Relaxed point defects in Zr3CN2 (P63/mmc)

Each is one defect in a periodic cell, named by the atoms that it adds and removes. Nearby atoms may have rearranged, and its site needn't be the most stable one. Unless it was free, the lattice is the bulk crystal's, which may come from another functional.

Cu in place of one Zr atom (C18CuN36Zr53), relaxed in r2SCAN:
108
Lattice="-9.7725 0 0 4.8862 -8.4632 0 0 0 16.1849" pbc="T T T"
C -4.884 -8.462 0.013
C -4.884 -2.82 0.003
Zr -1.615 -6.575 1.319
Zr 1.619 -6.574 1.319
Zr -6.514 -3.761 1.344
Zr -3.254 -3.761 1.344
Zr 0.002 -3.774 1.319
Zr -4.884 -0.938 1.344
Zr -4.884 -6.602 1.375
Zr -8.16 -0.929 1.375
Zr -1.609 -0.929 1.375
N -3.179 -7.478 2.617
N 3.183 -7.477 2.618
N 0.002 -1.968 2.618
N 0.002 -7.528 2.65
N -4.884 -4.736 2.675
N -1.632 -4.698 2.65
N 1.636 -4.697 2.65
N -6.544 -1.861 2.675
N -3.224 -1.862 2.675
Zr -1.636 -8.426 4.033
Zr 1.64 -8.426 4.033
Zr -3.229 -5.667 4.033
Zr 3.234 -5.666 4.033
Zr 0.002 -5.641 4.04
Zr -4.883 -2.819 4.044
Zr -1.591 -2.83 4.033
Zr 1.596 -2.829 4.034
Cu -4.88 -8.46 4.583
N -3.203 -7.491 5.434
N 0.002 -7.526 5.435
N 3.208 -7.493 5.434
N -4.884 -4.735 5.416
N -1.63 -4.699 5.435
N 1.635 -4.698 5.435
N -6.542 -1.862 5.416
N -3.224 -1.861 5.416
N 0.002 -1.938 5.434
Zr -4.884 -6.578 6.744
Zr -6.512 -3.76 6.736
Zr -3.255 -3.76 6.736
Zr -8.139 -0.941 6.744
Zr -4.884 -0.939 6.736
Zr -1.63 -0.941 6.744
Zr -1.618 -6.576 6.757
Zr 1.623 -6.576 6.757
Zr 0.002 -3.77 6.757
C -4.884 -8.462 8.082
C -6.51 -5.64 8.088
C -3.257 -5.64 8.088
C 0.002 -5.641 8.096
C -8.139 -2.818 8.088
C -4.884 -2.82 8.082
C -1.628 -2.818 8.089
C -6.513 -0.001 8.088
C -3.255 -0.001 8.089
Zr -3.255 -7.522 9.451
Zr 0.002 -7.524 9.457
Zr 3.26 -7.522 9.451
Zr -4.884 -4.699 9.45
Zr -1.629 -4.699 9.457
Zr 1.634 -4.699 9.457
Zr -6.511 -1.88 9.45
Zr -3.257 -1.88 9.45
Zr 0.002 -1.879 9.451
N -4.884 -6.581 10.749
N -6.511 -3.759 10.749
N -3.256 -3.759 10.749
N -8.141 -0.939 10.749
N -4.884 -0.941 10.749
N -1.627 -0.939 10.749
N -1.627 -6.582 10.752
N 1.632 -6.582 10.752
N 0.002 -3.759 10.752
Zr -4.884 -8.462 12.136
Zr -1.627 -8.461 12.135
Zr 1.632 -8.461 12.135
Zr -6.513 -5.642 12.135
Zr -3.255 -5.642 12.135
Zr 0.002 -5.641 12.133
Zr -8.142 -2.819 12.135
Zr -4.884 -2.82 12.134
Zr -1.626 -2.819 12.135
N -4.884 -6.582 13.523
N -1.63 -6.583 13.517
N 1.634 -6.583 13.516
N -6.509 -3.758 13.519
N -3.259 -3.758 13.519
N 0.002 -3.757 13.516
N -8.142 -0.939 13.523
N -4.884 -0.943 13.519
N -1.626 -0.939 13.523
Zr -3.256 -7.522 14.83
Zr 0.002 -7.525 14.811
Zr 3.261 -7.522 14.83
Zr -4.884 -4.703 14.827
Zr -1.629 -4.699 14.811
Zr 1.634 -4.699 14.811
Zr -6.515 -1.878 14.827
Zr -3.253 -1.878 14.827
Zr 0.002 -1.878 14.83
C -6.509 -5.639 16.181
C -3.259 -5.639 16.181
C 0.002 -5.641 16.152
C -8.139 -2.818 16.181
C -1.63 -2.818 16.181
C -6.513 -0.003 16.181
C -3.255 -0.002 16.181

Cu in place of one C atom (C17CuN36Zr54), relaxed in r2SCAN:
108
Lattice="-9.7725 0 0 4.8862 -8.4632 0 0 0 16.1849" pbc="T T T"
C -3.256 -5.64 0
C 0 -5.642 0.005
C 3.256 -5.64 0
C -1.63 -2.823 0
C 1.63 -2.823 0
C -6.513 0 0
C -3.26 0 0
Cu 0 0 0
Zr -6.524 -3.766 1.344
Zr -3.249 -3.766 1.344
Zr -4.886 -0.93 1.344
Zr -1.636 -6.586 1.357
Zr 1.636 -6.586 1.357
Zr 0 -3.754 1.357
Zr -4.886 -6.466 1.466
Zr -8.043 -0.998 1.466
Zr -1.729 -0.998 1.466
N -3.239 -7.512 2.685
N 0 -7.518 2.664
N 3.239 -7.512 2.685
N -4.886 -4.681 2.689
N -1.624 -4.704 2.664
N 1.624 -4.704 2.664
N -6.497 -1.891 2.689
N -3.275 -1.891 2.689
N 0 -1.902 2.685
Zr 0 0 4.042
Zr -1.622 -8.455 4.066
Zr 1.622 -8.455 4.066
Zr -3.247 -5.641 4.066
Zr 0 -5.642 4.051
Zr 3.247 -5.641 4.066
Zr -4.886 -2.821 4.064
Zr -1.625 -2.831 4.066
Zr 1.625 -2.831 4.066
N -3.256 -7.522 5.443
N 0 -7.517 5.44
N 3.256 -7.522 5.443
N -4.886 -4.702 5.445
N -1.624 -4.705 5.44
N 1.624 -4.705 5.44
N -6.515 -1.88 5.445
N -3.257 -1.88 5.445
N 0 -1.883 5.443
Zr -4.886 -6.582 6.742
Zr -1.627 -6.581 6.745
Zr 1.627 -6.581 6.745
Zr -6.514 -3.761 6.738
Zr -3.258 -3.761 6.738
Zr 0 -3.764 6.745
Zr -8.143 -0.941 6.742
Zr -4.886 -0.942 6.738
Zr -1.629 -0.941 6.742
C -3.258 -5.644 8.092
C 0 -5.642 8.094
C 3.258 -5.644 8.092
C -4.886 -2.821 8.091
C -1.628 -2.82 8.092
C 1.628 -2.82 8.092
C -6.517 0 8.092
C -3.256 0 8.092
C 0 0 8.092
Zr -3.257 -7.523 9.443
Zr 0 -7.522 9.446
Zr 3.257 -7.523 9.443
Zr -4.886 -4.7 9.44
Zr -1.628 -4.702 9.446
Zr 1.628 -4.702 9.446
Zr -6.513 -1.882 9.44
Zr -3.259 -1.882 9.44
Zr 0 -1.881 9.443
N -4.886 -6.58 10.742
N -1.629 -6.583 10.74
N 1.629 -6.583 10.74
N -6.51 -3.758 10.744
N -3.263 -3.758 10.744
N 0 -3.761 10.74
N -8.142 -0.941 10.742
N -4.886 -0.946 10.744
N -1.631 -0.941 10.742
Zr -6.511 -5.632 12.119
Zr -3.261 -5.632 12.119
Zr 0 -5.642 12.121
Zr -8.133 -2.823 12.119
Zr -4.886 -2.821 12.134
Zr -1.639 -2.823 12.119
Zr -6.508 -0.008 12.119
Zr -3.264 -0.008 12.119
Zr 0 0 12.143
N -4.886 -6.561 13.5
N -1.611 -6.572 13.496
N 1.611 -6.572 13.496
N -6.511 -3.759 13.52
N -3.262 -3.759 13.52
N 0 -3.782 13.496
N -8.125 -0.951 13.5
N -1.647 -0.951 13.5
N -4.886 -0.946 13.52
Zr -3.157 -7.465 14.719
Zr 3.157 -7.465 14.719
Zr 0 -1.997 14.719
Zr 0 -7.533 14.841
Zr -4.886 -4.71 14.828
Zr -1.637 -4.697 14.841
Zr 1.637 -4.697 14.841
Zr -6.522 -1.877 14.828
Zr -3.251 -1.877 14.828
C -4.886 -2.821 16.179

Cu in place of one N atom (C18CuN35Zr54), relaxed in r2SCAN:
108
Lattice="-9.7725 0 0 4.8862 -8.4632 0 0 0 16.1849" pbc="T T T"
Zr -4.963 -6.536 1.285
Zr -1.547 -6.536 1.285
Zr -3.255 -3.761 1.347
Zr -8.142 -1.031 1.285
Zr -4.885 -0.939 1.347
Zr -1.626 -0.939 1.347
Zr 1.631 -6.591 1.35
Zr -6.505 -3.756 1.35
Zr -0.006 -3.756 1.35
N 0.041 -7.535 2.656
N 3.222 -7.535 2.656
N -4.891 -4.661 2.656
N -1.619 -4.66 2.656
N 1.631 -4.701 2.661
N -6.482 -1.906 2.656
N -3.255 -1.879 2.656
N -0.029 -1.906 2.656
Cu -3.255 -7.522 2.865
Zr -6.51 -5.642 4.034
Zr 0 -5.642 4.034
Zr -8.141 -2.817 4.034
Zr -3.255 -5.45 4.11
Zr -4.871 -2.813 4.053
Zr -1.639 -2.813 4.053
Zr -6.347 -0.094 4.11
Zr -0.163 -0.094 4.11
Zr -3.255 -0.013 4.053
N -3.255 -7.522 5.416
N 1.631 -4.7 5.419
N 0.018 -7.504 5.458
N 3.244 -7.505 5.458
N -4.907 -4.695 5.458
N -1.604 -4.695 5.458
N -6.52 -1.902 5.458
N -3.255 -1.879 5.47
N 0.009 -1.902 5.458
Zr -4.874 -6.587 6.738
Zr -1.636 -6.587 6.738
Zr 1.631 -6.581 6.746
Zr -6.513 -3.76 6.745
Zr 0.002 -3.76 6.746
Zr -8.141 -0.927 6.738
Zr -3.255 -3.746 6.765
Zr -4.872 -0.946 6.765
Zr -1.638 -0.946 6.765
C -4.884 -8.462 8.1
C -1.626 -8.462 8.1
C 1.631 -8.46 8.105
C -6.512 -5.641 8.098
C -3.255 -5.64 8.1
C 0.001 -5.641 8.098
C -8.141 -2.819 8.098
C -4.885 -2.821 8.105
C -1.625 -2.821 8.105
Zr 1.631 -4.7 9.446
Zr -3.255 -7.522 9.46
Zr 0.002 -7.519 9.454
Zr 3.261 -7.519 9.454
Zr -4.885 -4.702 9.454
Zr -1.625 -4.702 9.454
Zr -6.515 -1.88 9.454
Zr -3.255 -1.879 9.458
Zr 0.005 -1.88 9.454
N 1.631 -6.582 10.748
N -6.512 -3.76 10.748
N 0.002 -3.76 10.748
N -4.884 -6.581 10.752
N -1.626 -6.581 10.752
N -3.255 -3.76 10.755
N -8.141 -0.94 10.752
N -4.884 -0.939 10.755
N -1.627 -0.939 10.755
Zr -4.882 -8.461 12.135
Zr -1.628 -8.461 12.135
Zr 1.631 -8.458 12.138
Zr -6.516 -5.639 12.13
Zr -3.255 -5.643 12.135
Zr 0.006 -5.639 12.13
Zr -8.141 -2.823 12.13
Zr -4.887 -2.822 12.138
Zr -1.623 -2.822 12.138
N -4.883 -6.581 13.516
N -1.627 -6.581 13.516
N 1.631 -6.583 13.509
N -6.511 -3.759 13.509
N -3.255 -3.752 13.514
N 0.001 -3.759 13.509
N -8.141 -0.938 13.516
N -4.877 -0.943 13.514
N -1.633 -0.943 13.514
Zr -3.255 -7.522 14.837
Zr 0.002 -7.529 14.81
Zr 3.26 -7.529 14.81
Zr -4.877 -4.697 14.81
Zr -1.633 -4.698 14.81
Zr 1.631 -4.7 14.818
Zr -6.507 -1.875 14.81
Zr -3.255 -1.879 14.825
Zr -0.004 -1.875 14.81
C -3.255 -5.635 16.171
C 0.01 -5.636 16.162
C 3.251 -5.636 16.162
C -4.884 -2.82 16.175
C -1.627 -2.82 16.175
C 1.631 -2.829 16.162
C -6.508 -0.002 16.171
C -3.255 0.001 16.175
C -0.003 -0.002 16.171
